Relaxed structures: I4/mmm MoSi2(101) on I-43d Bi4Si3O12(110)

11 cells of MoSi2(101) on 2 of Bi4Si3O12(110), with [1-5-1] along [1-1-1]; the film is strained by +3.4% and −3.5% in the plane and +0.5% along its normal. The learned potential PET-MAD placed the film on the substrate, for up to three pairs of terminations. DFT then relaxed up to 6 Å on each side of the interface, with the rest of the substrate held and the rest of the film rigid, and the same atoms of each slab alone.

The interface (40 Bi, 44 Mo, 120 O and 118 Si atoms), relaxed in r2SCAN+rVV10:
322
Lattice="8.8671 0 0 2.9557 16.7199 0 0 0 44.8" pbc="T T F"
O 7.631 4.658 7.143
O 4.675 13.018 7.143
Bi 5.412 4.82 7.858
Bi 2.457 13.18 7.858
O 4.098 3.221 8.102
O 10.01 11.581 8.102
O 8.679 2.297 8.286
O 5.723 10.657 8.286
Si 8.131 3.811 8.417
Si 5.176 12.171 8.417
Bi 9.54 7.048 8.759
Bi 6.585 15.408 8.759
O 4.181 0.701 9.01
O 10.093 9.061 9.01
O 6.651 3.698 9.182
O 3.696 12.058 9.182
O 4.493 8.1 9.258
O 10.405 16.459 9.258
Si 3.809 2.229 9.357
O 9.15 4.697 9.364
Si 9.72 10.589 9.357
O 6.194 13.057 9.364
Bi 0.358 1.004 9.805
O 2.231 2.367 9.794
O 2.39 6.398 9.786
Bi 6.27 9.363 9.805
O 8.143 10.727 9.794
O 8.302 14.758 9.786
O 4.858 5.55 9.939
O 10.769 13.91 9.939
Si 3.929 6.907 10.162
Si 9.841 15.267 10.162
O 8.359 7.369 10.477
O 5.404 15.729 10.477
O 4.603 2.641 10.743
O 10.514 11.001 10.743
Bi 1.614 4.24 11.044
Bi 7.526 12.6 11.044
Bi 6.087 4.132 11.329
Bi 3.131 12.492 11.329
O 8.935 2.558 11.543
O 5.979 10.918 11.543
O 3.819 7.352 11.726
O 9.73 15.712 11.726
Si 8.132 6.8 11.996
Si 5.176 15.16 11.996
O 8.962 5.418 12.235
O 6.554 6.495 12.202
O 6.006 13.778 12.235
O 3.598 14.855 12.202
Bi 4.887 0.674 12.262
Bi 1.931 9.034 12.262
O 6.561 2.07 12.534
O 3.605 10.43 12.534
O 4.516 4.595 12.786
O 10.427 12.955 12.786
Si 8.137 2.074 12.924
Si 5.182 10.434 12.924
O 8.669 7.901 13.075
O 5.714 16.261 13.075
O 8.669 0.612 13.34
O 5.714 8.972 13.34
O 3.863 2.047 13.621
O 2.121 4.018 13.59
Bi 4.912 6.947 13.551
O 9.774 10.407 13.621
O 8.032 12.378 13.59
Bi 10.824 15.307 13.551
Si 3.695 3.657 13.819
Si 9.606 12.017 13.819
O 2.758 8.207 14.135
O 8.669 16.567 14.135
O 8.296 3.067 14.209
O 5.34 11.426 14.209
Bi 1.957 0.736 14.724
Bi 9.346 4.916 14.724
Bi 7.868 9.096 14.724
Bi 6.39 13.275 14.724
O 6.818 7.246 15.238
O 3.863 15.606 15.238
O 4.236 4.027 15.312
O 10.147 12.387 15.312
Si 2.217 7.837 15.629
Si 8.128 16.197 15.629
O 2.385 6.227 15.827
O 8.296 14.587 15.827
Bi 6.39 2.767 15.896
O 9.51 8.198 15.857
Bi 3.434 11.127 15.896
O 6.554 16.558 15.857
O 7.191 4.792 16.107
O 4.236 13.152 16.107
O 1.28 3.721 16.372
O 7.191 12.081 16.372
Si 6.65 6.27 16.534
Si 3.695 14.63 16.534
O 6.037 0.357 16.695
O 3.081 8.717 16.695
O 5.076 6.287 16.96
O 10.988 14.647 16.96
O 1.604 1.249 17.21
O 8.032 2.234 17.24
Bi 3.434 4.857 17.171
O 7.515 9.609 17.21
O 5.076 10.594 17.24
Bi 9.346 13.217 17.171
Si 0.739 2.612 17.439
Si 6.65 10.972 17.439
O 5.34 3.246 17.755
O 7.515 6.754 17.829
O 2.385 11.606 17.755
O 4.559 15.114 17.829
Bi 2.997 0 18.344
Bi 7.431 0 18.344
Bi 4.475 8.36 18.344
Bi 8.908 8.36 18.344
O 0.907 3.246 18.932
O 3.081 6.754 18.858
O 6.818 11.606 18.932
O 8.993 15.114 18.858
Si 5.172 2.612 19.249
Si 2.217 10.972 19.249
O 3.599 2.234 19.447
O 9.51 10.594 19.447
O 6.037 1.249 19.477
Bi 7.868 4.857 19.517
O 3.081 9.609 19.477
Bi 4.912 13.217 19.517
O 9.51 6.287 19.727
O 6.554 14.647 19.727
O 1.612 0.323 20.023
O 7.519 8.738 20.036
Si 2.222 6.266 20.128
Si 8.129 14.621 20.156
O 5.746 3.669 20.342
O 2.751 12.006 20.364
O 2.745 4.819 20.634
O 8.657 13.144 20.588
Bi 1.959 2.8 20.79
Bi 7.835 11.138 20.76
O 3.743 14.543 20.821
O 6.886 6.238 20.89
O 5.101 8.173 20.904
O 10.989 16.629 20.867
Si 6.693 7.83 21.125
Si 3.682 16.155 21.081
O 8.819 4.109 21.288
O 2.337 7.377 21.33
O 5.842 12.499 21.305
O 8.281 15.609 21.478
Bi 6.415 0.96 21.904
Bi 3.55 9.252 21.942
Bi 5.017 4.845 22.185
Bi 10.816 13.091 22.169
O 7.225 8.188 22.633
O 4.265 16.42 22.587
O 8.449 2.108 22.829
Si 8.314 3.746 22.803
O 5.551 10.47 22.804
Si 5.281 12.098 22.792
O 4.229 2.989 22.856
Bi 9.709 6.789 22.916
O 3.668 12.176 22.926
O 6.759 4.058 23.067
Bi 6.799 15.172 23.188
O 9.783 11.382 23.339
O 10.378 8.821 23.453
O 4.324 0.539 23.639
O 10.109 16.698 23.624
O 2.628 6.17 23.732
O 9.214 4.58 23.83
O 4.398 8.255 23.844
O 6.036 12.986 23.886
Si 3.724 2 24.035
O 2.131 2.118 24.031
Bi 0.534 0.805 24.246
O 11.08 14.351 24.167
Si 10.122 10.157 24.334
O 5.06 5.745 24.381
Bi 6.389 9.169 24.379
O 8.45 14.723 24.431
Si 3.879 6.823 24.473
Si 9.902 15.399 24.534
Bi 7.348 5.596 25.338
O 2.598 10.386 25.251
O 8.96 9.739 25.487
O 4.264 2.31 25.608
Bi 3.61 13.083 25.555
O 10.357 16.012 26.034
O 3.425 7.079 26.051
Si 4.65 1.362 26.922
Si 3.003 10.469 26.883
Si 1.062 4.528 27.03
Si 6.491 7.594 27.042
Si 9.262 8.972 26.987
Si 7.394 3.017 27.087
Si 5.778 12.081 27.124
Si 8.401 13.655 27.086
Si 4.987 16.706 27.058
Si 3.916 5.97 27.202
Si 11.093 15.087 27.223
Mo 6.863 0.649 27.955
Mo 0.717 2.173 27.978
Mo 3.356 3.705 27.962
Mo 6.111 5.199 28.023
Mo 8.76 6.709 27.995
Mo 2.621 8.216 28.007
Mo 5.283 9.802 27.988
Mo 7.973 11.334 28.038
Mo 10.638 12.797 27.978
Mo 4.474 14.365 28.004
Mo 7.13 15.822 28.006
Si 5.598 2.824 28.835
Si 10.227 10.424 28.831
Si 2.965 1.349 28.879
Si 8.342 4.367 28.947
Si 2.131 5.879 28.895
Si 4.862 7.429 28.941
Si 7.547 8.949 28.856
Si 4.013 11.958 28.886
Si 6.714 13.498 28.936
Si 9.368 15.018 28.945
Si 3.24 16.558 28.894
Si 5.222 0.457 29.889
Si 7.905 1.975 29.88
Si 1.729 3.489 29.894
Si 4.42 5.008 29.911
Si 7.116 6.542 29.905
Si 9.787 8.058 29.892
Si 3.618 9.577 29.89
Si 6.288 11.082 29.913
Si 8.988 12.607 29.929
Si 2.811 14.119 29.912
Si 5.504 15.665 29.929
Mo 1.307 1.113 30.916
Mo 3.987 2.637 30.887
Mo 6.677 4.149 30.913
Mo 9.37 5.671 30.918
Mo 3.181 7.196 30.907
Mo 5.875 8.709 30.921
Mo 8.56 10.229 30.909
Mo 2.381 11.747 30.907
Mo 5.065 13.271 30.921
Mo 7.761 14.794 30.93
Mo 10.434 16.326 30.901
Si 3.567 0.256 31.899
Si 6.251 1.775 31.891
Si 8.939 3.284 31.896
Si 2.759 4.809 31.898
Si 5.449 6.328 31.9
Si 8.137 7.854 31.893
Si 1.953 9.37 31.89
Si 4.639 10.885 31.897
Si 7.327 12.402 31.905
Si 10.018 13.931 31.902
Si 3.832 15.452 31.898
Si 8.532 0.879 32.888
Si 2.352 2.399 32.888
Si 5.038 3.919 32.888
Si 7.725 5.439 32.888
Si 1.545 6.959 32.888
Si 4.232 8.479 32.888
Si 6.919 9.999 32.888
Si 9.606 11.519 32.888
Si 3.426 13.039 32.888
Si 6.113 14.559 32.888
Si 8.8 16.079 32.888
Mo 1.921 0.025 33.862
Mo 4.608 1.546 33.862
Mo 7.295 3.066 33.862
Mo 1.115 4.585 33.862
Mo 3.801 6.106 33.862
Mo 6.489 7.625 33.862
Mo 9.175 9.145 33.862
Mo 2.995 10.665 33.862
Mo 5.682 12.185 33.862
Mo 8.369 13.705 33.862
Mo 11.056 15.225 33.862
Si 6.86 0.7 34.882
Si 0.68 2.22 34.882
Si 3.367 3.74 34.882
Si 6.054 5.26 34.882
Si 8.741 6.78 34.882
Si 2.561 8.3 34.882
Si 5.248 9.82 34.882
Si 7.935 11.34 34.882
Si 10.622 12.86 34.882
Si 4.442 14.38 34.882
Si 7.129 15.899 34.882
Si 2.954 1.334 35.871
Si 5.641 2.854 35.871
Si 8.328 4.374 35.871
Si 2.148 5.894 35.871
Si 4.835 7.414 35.871
Si 7.522 8.934 35.871
Si 10.209 10.454 35.871
Si 4.029 11.974 35.871
Si 6.715 13.494 35.871
Si 9.403 15.014 35.871
Si 3.222 16.534 35.871
Mo 5.2 0.501 36.76
Mo 7.887 2.021 36.76
Mo 1.707 3.541 36.76
Mo 4.394 5.061 36.76
Mo 7.081 6.581 36.76
Mo 9.768 8.101 36.76
Mo 3.588 9.621 36.76
Mo 6.275 11.141 36.76
Mo 8.962 12.661 36.76
Mo 2.782 14.181 36.76
Mo 5.469 15.701 36.76
Si 1.277 1.164 37.7
Si 3.964 2.684 37.7
Si 6.651 4.204 37.7
Si 9.338 5.724 37.7
Si 3.158 7.244 37.7
Si 5.845 8.764 37.7
Si 8.531 10.284 37.7
Si 2.351 11.804 37.7
Si 5.038 13.324 37.7
Si 7.725 14.844 37.7
Si 10.412 16.363 37.7

The strained slab of I4/mmm MoSi2(101) alone (44 Mo and 88 Si atoms), relaxed in r2SCAN+rVV10:
132
Lattice="8.8671 0 0 2.9557 16.7199 0 0 0 24" pbc="T T F"
Si 4.621 1.476 6.662
Si 7.308 2.996 6.662
Si 1.128 4.516 6.662
Si 3.815 6.036 6.662
Si 6.502 7.556 6.662
Si 9.189 9.076 6.662
Si 3.009 10.596 6.662
Si 5.696 12.116 6.662
Si 8.383 13.636 6.662
Si 11.07 15.156 6.662
Si 4.89 16.676 6.662
Mo 6.872 0.651 7.597
Mo 0.692 2.171 7.597
Mo 3.379 3.691 7.597
Mo 6.066 5.211 7.597
Mo 8.753 6.731 7.597
Mo 2.573 8.251 7.597
Mo 5.26 9.771 7.597
Mo 7.947 11.291 7.597
Mo 10.634 12.811 7.597
Mo 4.454 14.331 7.597
Mo 7.141 15.851 7.597
Si 2.934 1.339 8.488
Si 5.621 2.859 8.488
Si 8.308 4.379 8.488
Si 2.128 5.899 8.488
Si 4.815 7.419 8.488
Si 7.502 8.939 8.488
Si 10.189 10.459 8.488
Si 4.009 11.979 8.488
Si 6.696 13.499 8.488
Si 9.383 15.019 8.488
Si 3.203 16.539 8.488
Si 5.215 0.446 9.499
Si 7.902 1.966 9.499
Si 1.722 3.486 9.499
Si 4.409 5.006 9.499
Si 7.096 6.526 9.499
Si 9.783 8.046 9.499
Si 3.603 9.566 9.499
Si 6.29 11.086 9.499
Si 8.977 12.606 9.499
Si 2.797 14.126 9.499
Si 5.484 15.646 9.499
Mo 1.298 1.103 10.521
Mo 3.985 2.623 10.521
Mo 6.671 4.143 10.521
Mo 9.359 5.663 10.521
Mo 3.179 7.183 10.521
Mo 5.865 8.703 10.521
Mo 8.552 10.223 10.521
Mo 2.372 11.743 10.521
Mo 5.059 13.263 10.521
Mo 7.746 14.783 10.521
Mo 10.433 16.303 10.521
Si 3.559 0.24 11.494
Si 6.246 1.76 11.494
Si 8.933 3.28 11.494
Si 2.753 4.8 11.494
Si 5.44 6.32 11.494
Si 8.127 7.84 11.494
Si 1.947 9.36 11.494
Si 4.634 10.88 11.494
Si 7.321 12.4 11.494
Si 10.008 13.92 11.494
Si 3.828 15.44 11.494
Si 8.523 0.872 12.49
Si 2.342 2.392 12.49
Si 5.029 3.912 12.49
Si 7.716 5.432 12.49
Si 1.536 6.952 12.49
Si 4.223 8.472 12.49
Si 6.91 9.992 12.49
Si 9.597 11.512 12.49
Si 3.417 13.032 12.49
Si 6.104 14.552 12.49
Si 8.791 16.072 12.49
Mo 1.911 0.019 13.464
Mo 4.598 1.539 13.464
Mo 7.285 3.059 13.464
Mo 1.105 4.579 13.464
Mo 3.792 6.099 13.464
Mo 6.479 7.619 13.464
Mo 9.166 9.139 13.464
Mo 2.986 10.659 13.464
Mo 5.673 12.179 13.464
Mo 8.36 13.699 13.464
Mo 11.047 15.219 13.464
Si 6.851 0.693 14.484
Si 0.671 2.213 14.484
Si 3.358 3.733 14.484
Si 6.045 5.253 14.484
Si 8.732 6.773 14.484
Si 2.552 8.293 14.484
Si 5.239 9.813 14.484
Si 7.926 11.333 14.484
Si 10.613 12.853 14.484
Si 4.433 14.373 14.484
Si 7.12 15.893 14.484
Si 2.945 1.327 15.473
Si 5.632 2.847 15.473
Si 8.319 4.367 15.473
Si 2.139 5.887 15.473
Si 4.825 7.407 15.473
Si 7.513 8.927 15.473
Si 10.199 10.447 15.473
Si 4.019 11.967 15.473
Si 6.706 13.487 15.473
Si 9.393 15.007 15.473
Si 3.213 16.527 15.473
Mo 5.191 0.494 16.363
Mo 7.878 2.014 16.363
Mo 1.698 3.534 16.363
Mo 4.385 5.054 16.363
Mo 7.072 6.574 16.363
Mo 9.759 8.094 16.363
Mo 3.579 9.614 16.363
Mo 6.266 11.134 16.363
Mo 8.953 12.654 16.363
Mo 2.773 14.174 16.363
Mo 5.46 15.694 16.363
Si 1.268 1.157 17.302
Si 3.954 2.677 17.302
Si 6.641 4.197 17.302
Si 9.328 5.717 17.302
Si 3.148 7.237 17.302
Si 5.835 8.757 17.302
Si 8.522 10.277 17.302
Si 2.342 11.797 17.302
Si 5.029 13.317 17.302
Si 7.716 14.837 17.302
Si 10.403 16.357 17.302
